Relaxed point defects in MgB7 (Imma)

Each is one defect in a periodic cell, named by the atoms that it adds and removes. Nearby atoms may have rearranged, and its site needn't be the most stable one. Unless it was free, the lattice is the bulk crystal's, which may come from another functional.

One interstitial Al atom (AlB112Mg16, charge +3), loosely relaxed in r2SCAN:
129
Lattice="-5.9572 0 -8.1004 -5.9572 0 8.1004 0 10.4365 0" pbc="T T T"
B -5.96 6.956 -7.897
B -5.986 8.7 -7.896
B -6.889 5.885 -6.782
B -5.035 5.861 -6.777
B -6.918 9.783 -6.778
B -5.111 9.797 -6.779
B -5.988 0.89 -6.672
B -5.967 4.352 -6.676
Mg -4.501 2.646 -6.035
B -3.941 9.777 -5.34
Mg -6.105 7.759 -5.129
B -5.97 1.479 -4.985
B -5.971 3.757 -4.98
B -7.471 0.815 -4.407
B -4.461 0.833 -4.408
B -7.471 4.41 -4.415
B -4.457 4.392 -4.395
B -8.937 3.49 -3.851
B -8.937 1.743 -3.841
B -2.98 1.744 -3.833
B -2.98 3.475 -3.832
B -7.464 6.03 -3.692
B -4.451 6.023 -3.679
B -7.466 9.625 -3.675
B -4.456 9.616 -3.684
B -5.952 6.678 -3.112
B -5.951 8.96 -3.12
Mg -5.938 2.651 -2.956
B -9.872 0.676 -2.72
B -8.002 0.676 -2.72
B -3.905 0.666 -2.733
B -2.056 0.666 -2.733
B -3.908 4.548 -2.717
B -2.053 4.549 -2.717
B -9.869 4.564 -2.737
B -8.006 4.564 -2.737
B -8.937 6.084 -2.642
B -2.98 6.073 -2.618
B -8.937 9.593 -2.607
B -2.98 9.567 -2.634
Mg -7.436 7.809 -2.065
Mg -4.463 7.813 -2.033
Mg -1.498 7.813 -2.034
B -5.93 9.579 -1.453
B -6.849 0.69 -1.354
B -5.953 6.082 -1.424
B -5.007 0.674 -1.333
B -6.883 4.552 -1.327
B -5.024 4.557 -1.318
Mg -8.936 2.77 -1.219
Mg -2.979 2.655 -1.083
B -8.937 6.68 -0.975
B -2.98 6.692 -0.941
B -8.937 8.89 -0.882
B -2.98 8.958 -0.946
B -10.459 6.021 -0.376
B -7.415 6.021 -0.376
B -4.487 6.037 -0.362
B -1.474 6.037 -0.363
B -10.531 9.636 -0.411
B -7.343 9.636 -0.411
B -4.473 9.622 -0.367
B -1.488 9.622 -0.367
B -5.918 1.759 -0.224
B -5.944 3.487 -0.207
B -5.958 6.956 0.204
B -5.931 8.7 0.204
B -10.517 0.888 0.321
B -7.358 0.888 0.322
B -4.468 0.827 0.359
B -1.493 0.827 0.359
B -10.457 4.384 0.355
B -7.418 4.384 0.356
B -4.484 4.408 0.366
B -1.476 4.408 0.366
B -2.98 1.487 0.939
B -8.937 1.604 0.904
B -8.938 3.715 0.934
B -2.98 3.753 0.942
Al -8.937 10.026 0.87
Mg -8.936 7.186 1.137
Mg -2.975 7.802 1.075
B -6.882 5.861 1.323
B -5.029 5.885 1.319
B -6.806 9.797 1.322
B -4.999 9.783 1.323
B -5.929 0.89 1.429
B -5.951 4.352 1.424
Mg -4.451 2.622 2.046
Mg -1.51 2.622 2.046
Mg -7.416 2.645 2.066
B -2.98 0.865 2.632
B -8.937 4.331 2.645
B -2.98 4.367 2.618
B -8.937 0.904 2.663
B -3.907 5.888 2.727
B -2.053 5.888 2.727
B -3.902 9.773 2.739
B -2.058 9.773 2.739
B -9.881 5.839 2.759
B -7.994 5.839 2.759
B -7.977 9.777 2.76
Mg -5.803 7.761 2.971
B -5.948 1.479 3.116
B -5.946 3.757 3.121
B -7.457 0.833 3.693
B -4.447 0.815 3.693
B -7.461 4.392 3.706
B -4.447 4.41 3.686
B -8.937 6.938 3.849
B -2.98 6.959 3.85
B -8.938 8.684 3.852
B -2.98 8.701 3.866
B -7.467 6.023 4.422
B -4.454 6.03 4.408
B -7.462 9.616 4.416
B -4.451 9.625 4.425
B -5.965 6.678 4.988
B -5.966 8.961 4.98
Mg -5.978 2.651 5.144
Mg -4.482 7.809 6.035
B -5.987 9.579 6.647
B -5.069 0.69 6.746
B -5.964 6.082 6.676
B -6.911 0.674 6.767
B -6.893 4.558 6.782
B -5.035 4.552 6.773
B -6 1.759 7.876
B -5.974 3.488 7.892

One interstitial Al atom (AlB224Mg32, charge +1), relaxed in r2SCAN:
257
Lattice="0 -10.4365 8.1004 0 10.4365 8.1004 -11.9145 0 8.1004" pbc="T T T"
B -0.851 -0.657 1.339
B -1.997 -0.642 2.806
B -4.457 0.841 3.73
B -1.501 0.84 3.728
B -2.979 -1.738 3.889
B -2.978 1.755 4.294
B -4.459 -0.815 4.441
B -1.497 -0.815 4.441
B -0.003 -3.75 4.997
B -0.001 -1.484 4.994
B -3.899 0.689 5.408
B -2.058 0.687 5.407
B -2.051 4.554 5.361
B -2.977 -4.365 5.489
B -2.978 -0.863 5.495
Mg -4.469 -2.613 6.093
Mg -1.488 -2.613 6.095
B -5.958 -0.865 6.68
B 0.001 -0.864 6.681
B -0.92 -5.888 6.783
B -6.881 0.661 6.781
B -5.03 0.665 6.792
B -0.927 0.665 6.791
B -0.931 4.543 6.769
Mg -2.981 2.598 7.011
B -2.978 -3.752 7.175
B -2.979 -1.475 7.176
B -4.488 -4.411 7.743
B -1.47 -4.411 7.743
B -10.431 -0.82 7.732
B -7.427 -0.817 7.74
B -4.486 -0.816 7.746
B -1.47 -0.816 7.747
B -1.462 6.016 7.705
B -5.959 1.73 7.907
B 0.001 1.73 7.907
B -5.959 3.475 7.895
B 0.001 3.476 7.896
B -5.959 -3.488 8.305
B -5.957 -1.739 8.306
B 0.001 -1.739 8.305
B -0.003 6.949 8.292
B -1.432 -9.603 8.442
B -4.498 -6.042 8.461
B -1.459 -6.04 8.462
B -10.428 0.827 8.455
B -7.429 0.812 8.466
B -4.488 0.81 8.473
B -1.47 0.811 8.472
B -7.425 4.4 8.462
B -4.485 4.385 8.458
B -1.472 4.386 8.457
B -2.978 -8.951 9.028
B -2.978 -6.695 9.028
B -8.931 1.48 9.037
B -2.978 1.475 9.041
B -8.931 3.741 9.035
B -2.979 3.731 9.042
Mg -8.908 -2.62 9.193
Mg -2.977 -2.602 9.194
Mg -2.98 7.157 9.203
B -6.89 -4.557 9.423
B -5.033 -4.56 9.424
B -0.923 -4.559 9.424
B -10.965 -0.667 9.425
B -6.888 -0.667 9.425
B -5.033 -0.668 9.428
B -0.923 -0.667 9.428
B -6.883 5.881 9.42
B -5.031 5.864 9.42
B -0.925 5.862 9.42
B -5.965 -6.084 9.531
B -11.887 0.882 9.524
B -5.96 0.857 9.533
B -5.955 4.344 9.522
B -0.003 4.344 9.522
Mg -4.477 -7.808 10.139
Mg -1.479 -7.808 10.139
Mg -10.41 2.616 10.139
Mg -7.445 2.604 10.127
Mg -4.475 2.595 10.122
Mg -1.483 2.595 10.123
B -2.978 -6.089 10.728
B -8.937 0.863 10.725
B -2.978 0.861 10.725
B -2.979 4.321 10.743
B -8.928 4.354 10.724
B -2.979 -9.564 10.769
B -9.871 -4.557 10.827
B -8.017 -4.556 10.826
B -3.907 -4.562 10.815
B -2.049 -4.561 10.815
B -9.862 -0.664 10.828
B -8.012 -0.666 10.828
B -3.905 -0.666 10.826
B -2.052 -0.666 10.826
B -8.001 5.878 10.827
B -3.92 5.83 10.869
B -2.037 5.831 10.869
B -3.963 9.799 10.907
Mg -5.975 -2.609 11.042
Mg -11.874 -2.664 11.075
Mg -5.992 7.769 11.071
B -5.959 -8.949 11.219
B -5.965 -6.697 11.218
B -11.912 1.483 11.217
B -5.959 1.473 11.22
B -11.907 3.744 11.217
B -5.955 3.733 11.214
B -0.003 3.734 11.213
B -10.411 -6.037 11.788
B -7.47 -6.035 11.787
B -4.453 -6.038 11.784
B -1.503 -6.038 11.784
B -10.409 0.812 11.788
B -7.469 0.813 11.79
B -4.45 0.814 11.787
B -1.508 0.813 11.787
B -10.401 4.402 11.788
B -7.461 4.397 11.791
B -4.449 4.379 11.805
B -1.508 4.38 11.804
B -8.942 -3.484 11.948
B -2.978 -3.487 11.931
B -8.942 -1.737 11.949
B -2.978 -1.739 11.944
B -8.929 6.952 11.949
B -2.979 6.94 11.969
B -8.938 -6.955 12.349
B -2.978 -6.951 12.354
B -8.941 1.734 12.35
B -2.979 1.726 12.357
B -8.934 3.48 12.351
B -2.978 3.463 12.37
B -10.41 -4.407 12.515
B -7.473 -4.409 12.507
B -4.453 -4.411 12.493
B -1.504 -4.411 12.494
B -10.412 -0.818 12.513
B -7.472 -0.816 12.508
B -4.45 -0.815 12.506
B -1.506 -0.815 12.506
B -10.399 6.029 12.508
B -7.461 6.029 12.515
B -4.451 6.02 12.531
B -1.506 6.02 12.531
B -5.966 -3.755 13.074
B -5.966 -1.475 13.074
B -5.953 6.685 13.097
B -5.956 8.954 13.093
Mg -5.999 2.615 13.236
Mg -5.972 -7.828 13.254
Mg -11.897 2.61 13.251
B -8.002 -9.774 13.473
B -9.864 -5.885 13.473
B -8.013 -5.884 13.471
B -3.905 -5.883 13.463
B -2.978 -4.365 13.541
B -9.871 0.663 13.472
B -8.02 0.665 13.472
B -3.906 0.658 13.469
B -2.052 0.659 13.468
B -8.006 4.55 13.474
B -3.908 4.543 13.485
B -2.049 4.541 13.485
B -9.859 4.551 13.472
B -8.939 -4.357 13.575
B -8.941 -0.864 13.575
B -2.98 -0.859 13.561
B -8.932 6.078 13.576
B -8.931 9.572 13.576
Mg -4.472 -2.625 14.117
Mg -1.486 -2.626 14.116
Mg -10.427 -2.612 14.182
Mg -7.459 -2.619 14.159
Mg -10.412 7.818 14.157
Mg -7.444 7.825 14.18
B -5.983 -0.863 14.746
B -11.91 -4.36 14.779
B -5.962 -4.361 14.764
B -5.061 0.682 14.849
B -0.897 0.682 14.849
B -11.91 6.076 14.764
B -5.959 6.077 14.779
B -10.982 -5.886 14.88
B -6.885 -5.89 14.873
B -5.023 -5.894 14.87
B -10.99 0.662 14.882
B -6.912 0.68 14.871
B -10.986 4.548 14.874
B -5.037 4.549 14.883
B -6.889 4.554 14.88
Mg -2.978 2.705 15.045
Mg -8.924 -7.821 15.106
Mg -8.946 2.61 15.107
B -2.978 -3.763 15.19
B -2.978 -1.535 15.246
B -8.937 -3.744 15.265
B -8.941 -1.48 15.262
B -8.935 6.694 15.265
B -8.931 8.954 15.263
B -10.44 -4.406 15.841
B -7.428 -4.406 15.834
B -4.496 -4.42 15.805
B -10.443 -0.817 15.84
B -7.44 -0.82 15.83
B -4.564 -0.811 15.768
B -1.395 -0.809 15.768
B -10.444 6.03 15.835
B -7.431 6.031 15.841
B -11.886 -8.687 15.986
B -11.901 -6.952 16.002
B -5.987 1.75 15.986
B -5.97 3.486 16.003
B -11.912 -3.488 16.404
B -5.956 -3.487 16.391
B -5.981 -1.743 16.389
B -11.892 8.693 16.391
B -4.528 0.835 16.542
B -10.436 -6.033 16.565
B -10.444 0.813 16.566
B -7.445 0.83 16.555
B -10.446 4.399 16.561
B -7.434 4.403 16.565
Al -2.98 -0.711 17.141
B -8.941 1.48 17.138
B -8.942 3.741 17.136
Mg -8.96 -2.615 17.293
B -10.981 -4.556 17.523
B -10.983 -0.667 17.525
B -6.911 -0.666 17.524
B -5.108 -0.654 17.54
B -10.99 5.881 17.521
B -11.907 -6.082 17.631
B -11.911 0.858 17.633
B -5.986 0.884 17.624
Mg -10.427 2.604 18.227
Mg -7.462 2.615 18.241
B -8.936 0.863 18.826
B -8.943 4.353 18.824
B -9.855 -4.555 18.928
B -9.859 -0.666 18.929
B -8.01 -0.662 18.928
Mg -11.895 -2.61 19.142
B -11.912 1.473 19.321
B -10.404 0.813 19.89
B -7.464 0.812 19.889
B -8.93 -1.737 20.051
B -8.932 1.734 20.45
B -10.399 -0.815 20.609
B -7.459 -0.818 20.612
B -11.905 -3.755 21.174
B -11.906 -1.475 21.175
Mg -11.876 2.615 21.337
B -9.852 0.666 21.572
B -11.891 -0.863 22.847
B -10.963 0.679 22.971

One interstitial Al atom (AlB224Mg32, charge +2, atomic moments summing to 0.4 μB), relaxed in r2SCAN:
257
Lattice="0 -10.4365 8.1004 0 10.4365 8.1004 -11.9145 0 8.1004" pbc="T T T"
B -0.845 -0.649 1.335
B -2.001 -0.641 2.8
B -4.459 0.839 3.718
B -1.499 0.839 3.718
B -2.979 -1.739 3.881
B -2.979 1.752 4.283
B -4.458 -0.814 4.439
B -1.499 -0.814 4.439
B -0.004 -3.751 4.999
B -0.002 -1.483 4.991
B -3.903 0.681 5.396
B -2.055 0.68 5.396
B -2.049 4.551 5.368
B -2.978 -4.362 5.485
B -2.979 -0.864 5.488
Mg -4.47 -2.616 6.095
Mg -1.487 -2.616 6.096
B -5.957 -0.866 6.678
B -0.001 -0.866 6.678
B -0.923 -5.89 6.781
B -6.881 0.66 6.78
B -5.029 0.663 6.787
B -0.928 0.663 6.787
B -0.928 4.546 6.772
Mg -2.979 2.593 7.015
B -2.978 -3.756 7.172
B -2.979 -1.475 7.169
B -4.486 -4.414 7.743
B -1.471 -4.414 7.743
B -10.427 -0.821 7.733
B -7.425 -0.818 7.739
B -4.486 -0.818 7.744
B -1.471 -0.818 7.744
B -1.458 6.021 7.712
B -5.957 1.73 7.904
B 0 1.73 7.904
B -5.959 3.475 7.897
B -5.955 -3.49 8.304
B -0.002 -3.49 8.303
B -5.955 -1.741 8.304
B -0.002 -1.741 8.303
B -1.42 -9.588 8.434
B -4.499 -6.046 8.461
B -1.458 -6.045 8.461
B -10.425 0.824 8.456
B -7.426 0.811 8.464
B -4.487 0.808 8.469
B -1.47 0.809 8.469
B -4.486 4.389 8.457
B -1.47 4.39 8.457
B -2.978 -8.92 9.02
B -2.979 -6.699 9.032
B -8.928 1.48 9.035
B -2.978 1.466 9.041
B -8.931 3.739 9.037
B -2.979 3.731 9.041
Mg -8.866 -2.62 9.187
Mg -2.978 -2.598 9.194
Mg -2.979 7.171 9.212
B -6.887 -4.559 9.423
B -5.03 -4.565 9.424
B -0.926 -4.565 9.424
B -10.958 -0.662 9.421
B -6.885 -0.67 9.424
B -5.029 -0.67 9.427
B -0.928 -0.67 9.427
B -6.884 5.879 9.418
B -5.037 5.863 9.422
B -0.92 5.863 9.422
B -5.967 -6.087 9.531
B -11.888 0.883 9.525
B -5.958 0.855 9.531
B -5.957 4.345 9.523
B -0.001 4.346 9.523
Mg -4.483 -7.804 10.15
Mg -1.474 -7.804 10.15
Mg -10.405 2.615 10.143
Mg -7.442 2.603 10.124
Mg -4.471 2.596 10.122
Mg -1.486 2.596 10.123
B -2.979 -6.087 10.732
B -8.934 0.861 10.722
B -2.978 0.859 10.728
B -2.979 4.329 10.74
B -8.927 4.355 10.723
B -2.978 -9.552 10.769
B -9.87 -4.557 10.828
B -8.016 -4.555 10.827
B -3.907 -4.562 10.818
B -2.05 -4.562 10.818
B -9.859 -0.665 10.828
B -8.011 -0.667 10.828
B -3.905 -0.668 10.83
B -2.052 -0.668 10.83
B -8.002 5.88 10.828
B -3.922 5.838 10.866
B -2.035 5.839 10.866
B -3.957 9.796 10.9
Mg -5.969 -2.606 11.046
Mg -11.801 -2.673 11.079
Mg -6.068 7.762 11.078
B -5.961 -8.949 11.216
B -5.968 -6.692 11.224
B -11.91 1.486 11.216
B -5.957 1.469 11.217
B 0.001 1.469 11.217
B -11.904 3.745 11.223
B -5.955 3.735 11.211
B -0.002 3.735 11.211
B -10.411 -6.037 11.788
B -7.473 -6.032 11.789
B -4.453 -6.037 11.788
B -1.503 -6.037 11.788
B -10.408 0.812 11.786
B -7.468 0.813 11.788
B -4.45 0.813 11.79
B -1.508 0.812 11.79
B -10.398 4.405 11.789
B -7.46 4.399 11.788
B -4.451 4.383 11.801
B -1.506 4.383 11.801
B -2.978 -3.489 11.938
B -8.942 -3.485 11.951
B -8.94 -1.738 11.951
B -2.979 -1.74 11.951
B -2.979 6.944 11.965
B -8.93 6.951 11.951
B -8.939 -6.956 12.348
B -8.939 1.734 12.347
B -8.932 3.48 12.349
B -2.978 -6.951 12.356
B -2.978 1.728 12.359
B -2.978 3.467 12.364
B -10.411 -4.41 12.517
B -7.474 -4.408 12.51
B -4.453 -4.412 12.498
B -1.504 -4.412 12.498
B -10.411 -0.816 12.512
B -7.472 -0.814 12.509
B -4.451 -0.816 12.511
B -1.505 -0.816 12.511
B -10.398 6.029 12.51
B -7.461 6.026 12.516
B -4.451 6.023 12.528
B -1.507 6.023 12.528
B -5.966 -3.756 13.074
B -5.968 -1.475 13.076
B -5.953 6.685 13.1
B -5.956 8.954 13.091
Mg -6.011 2.623 13.231
Mg -5.989 -7.824 13.257
Mg -11.881 2.614 13.256
B -8.002 -9.772 13.472
B -9.867 -5.888 13.473
B -8.014 -5.885 13.472
B -3.907 -5.885 13.469
B -2.978 -4.365 13.548
B -9.869 0.664 13.471
B -8.02 0.666 13.469
B -3.909 0.662 13.473
B -2.049 0.662 13.473
B -8.004 4.548 13.473
B -3.908 4.546 13.479
B -2.049 4.546 13.479
B -9.857 4.551 13.473
B -8.942 -4.361 13.578
B -8.943 -0.863 13.576
B -2.979 -0.856 13.572
B -8.928 6.076 13.578
B -8.929 9.573 13.576
Mg -4.473 -2.627 14.115
Mg -1.484 -2.627 14.114
Mg -10.431 -2.613 14.183
Mg -7.463 -2.618 14.154
Mg -10.409 7.819 14.154
Mg -7.441 7.823 14.183
B -5.988 -0.862 14.747
B -11.913 -4.363 14.779
B -5.963 -4.358 14.766
B -5.062 0.681 14.849
B -0.896 0.682 14.849
B -11.908 6.078 14.766
B -5.957 6.074 14.779
B -10.984 -5.887 14.88
B -6.886 -5.887 14.876
B -5.029 -5.89 14.872
B -10.99 0.66 14.88
B -6.907 0.675 14.87
B -10.985 4.549 14.877
B -6.887 4.55 14.879
B -5.034 4.546 14.881
Mg -2.978 2.737 15.019
Mg -8.906 -7.822 15.108
Mg -8.964 2.613 15.109
B -2.978 -3.751 15.201
B -8.937 -3.747 15.264
B -8.942 -1.481 15.262
B -2.979 -1.537 15.258
B -8.934 6.69 15.264
B -8.931 8.954 15.262
B -10.444 -4.409 15.84
B -7.431 -4.405 15.836
B -4.499 -4.415 15.813
B -10.446 -0.818 15.839
B -7.445 -0.82 15.833
B -4.569 -0.81 15.775
B -1.388 -0.81 15.775
B -10.441 6.031 15.836
B -7.428 6.028 15.839
B -11.882 -8.687 15.987
B -11.903 -6.954 16.001
B -5.99 1.749 15.987
B -11.912 3.475 15.998
B -5.969 3.483 16
B -5.962 -3.484 16.395
B -5.986 -1.742 16.393
B -11.911 6.952 16.396
B -11.886 8.695 16.394
B -4.538 0.849 16.534
B -10.436 -6.037 16.565
B -7.427 -6.036 16.561
B -10.446 0.81 16.564
B -7.447 0.825 16.556
B -10.445 4.4 16.561
B -7.435 4.399 16.565
Al -2.979 -0.618 17.122
B -8.943 1.48 17.135
B -8.941 3.74 17.137
Mg -9.005 -2.619 17.287
B -10.984 -4.559 17.524
B -10.987 -0.67 17.525
B -6.914 -0.662 17.521
B -5.113 -0.649 17.536
B -10.988 5.879 17.518
B -11.905 -6.086 17.631
B -11.913 0.856 17.632
B -5.984 0.883 17.625
Mg -10.43 2.604 18.224
Mg -7.467 2.615 18.244
B -8.937 0.861 18.823
B -8.945 4.355 18.823
B -9.856 -4.555 18.928
B -9.861 -0.667 18.928
B -8.013 -0.665 18.928
Mg -11.902 -2.607 19.146
B -10.404 0.813 19.888
B -7.464 0.811 19.887
B -8.932 -1.738 20.051
B -8.932 1.734 20.448
B -10.399 -0.814 20.61
B -7.46 -0.817 20.613
B -11.905 -3.755 21.174
B -11.904 -1.475 21.177
Mg -11.86 2.623 21.331
B -9.852 0.665 21.57
B -11.885 -0.862 22.848
B -10.965 0.674 22.97
